Relaxed surfaces of CdSAl4Sb4 (I-4)

Miller indices refer to the conventional cell with roughly a = 9.6 Å, c = 6.1 Å. A slab's termination, or an adsorbate's site, needn't be the most stable one. Unless it was free, the lattice is the bulk crystal's, which may come from another functional.

A (120) slab (20 Al, 5 Cd, 5 S and 20 Sb atoms), relaxed in r2SCAN+rVV10:
50
Lattice="6.0617 0 0 0 21.4282 0 0 0 23.221" pbc="T T F"
Sb 1.601 0.143 6.655
Sb 1.358 12.589 7.015
Sb 1.239 17.368 7.004
Sb 1.513 8.486 7.071
Cd 2.608 15.057 7.634
S 1.572 4.24 7.705
Al 2.728 19.392 7.697
Al 2.632 2.128 7.926
Al 2.759 10.644 7.968
Al 2.581 6.286 8.078
Cd 0.331 21.377 9.202
Al 0.022 8.756 9.286
Al 0.129 12.79 9.341
Sb 4.786 6.445 9.379
S 4.626 10.697 9.444
Sb 4.73 15.006 9.428
Al 0.236 17.147 9.432
Sb 4.661 2.148 9.547
Sb 4.619 19.217 9.54
Al 0.146 4.237 9.561
Sb 1.552 8.759 11.431
Al 3.242 10.816 11.458
Sb 1.649 12.907 11.515
Al 3.103 15.145 11.517
Cd 3.068 6.428 11.61
S 1.651 17.143 11.61
Al 3.103 19.14 11.704
Sb 1.649 21.378 11.706
Al 3.242 2.041 11.763
Sb 1.552 4.098 11.79
Al 0.146 8.62 13.66
Sb 4.661 10.709 13.674
Sb 4.619 15.068 13.681
S 4.626 2.16 13.777
Sb 4.786 6.412 13.842
Al 0.236 17.138 13.789
Sb 4.73 19.279 13.793
Al 0.129 0.067 13.879
Al 0.022 4.101 13.935
Cd 0.331 12.908 14.019
Al 2.581 6.571 15.142
Al 2.759 2.213 15.253
Al 2.632 10.729 15.295
S 1.572 8.617 15.516
Al 2.728 14.893 15.524
Cd 2.608 19.228 15.586
Sb 1.513 4.371 16.15
Sb 1.358 0.268 16.206
Sb 1.239 16.917 16.217
Sb 1.601 12.714 16.566

A (101) slab (24 Al, 6 Cd, 6 S and 24 Sb atoms), relaxed in r2SCAN+rVV10 with the first 26 atoms held:
60
Lattice="7.4231 0 0 -2.475 14.6385 0 0 0 29.7485" pbc="T T F"
Al 1.388 3.925 11.506
Al 0.151 11.244 11.506
Sb 1.379 6.428 12.313
Sb 0.142 13.747 12.313
Cd 0 0 12.561
Cd -1.237 7.319 12.561
Sb 0.02 2.657 13.362
Al 4.882 3.323 13.44
Sb -1.217 9.976 13.362
Al 3.645 10.642 13.44
Sb 4.871 5.756 14.44
Sb 3.633 13.076 14.44
Al 2.401 6.613 14.73
Al 1.163 13.932 14.73
Sb 3.626 1.889 15.252
Sb 2.389 9.208 15.252
Al 1.225 2.87 15.69
Al -0.013 10.189 15.69
S 1.237 5.228 16.403
S -0.001 12.548 16.403
Al 6.336 6.016 16.629
Al 5.099 13.335 16.629
Sb 0.142 1.201 17.436
Sb -1.096 8.52 17.436
Cd 4.948 2.092 17.684
Cd 3.711 9.411 17.684
Sb 3.799 3.367 7.226
Cd 1.839 5.206 7.855
Sb 2.765 0.786 7.981
Sb 1.386 7.978 8.029
Cd 1.69 10.878 8.052
Al 0.396 1.321 8.906
Al -0.975 8.454 8.982
Sb -1.134 11.077 9.123
Sb -0.112 3.823 9.316
Al 4.714 4.281 9.544
Al 3.676 11.821 9.473
Sb 3.653 14.405 10.112
Sb 4.76 6.911 10.152
Al 3.684 0.752 10.491
Al 2.427 8.091 10.516
S 3.688 3.058 11.346
S 2.52 10.425 11.325
Sb 5.109 4.706 18.466
Al 2.498 5.318 18.539
Sb 3.697 12.124 18.49
Al 1.092 12.651 18.695
Sb 3.376 0.503 19.516
Sb 2.371 7.722 19.517
Al 0.942 1.447 19.95
Al 0.003 8.751 19.851
Al 5.098 11.035 20.372
Sb 1.373 4.002 20.555
Al 4.402 8.607 20.819
Sb 0.224 11.243 20.762
Al 6.04 5.082 20.891
Al 5.037 1.59 21.16
S -1.193 7.375 21.381
S 6.993 0.668 21.541
Sb 3.975 3.82 22.266
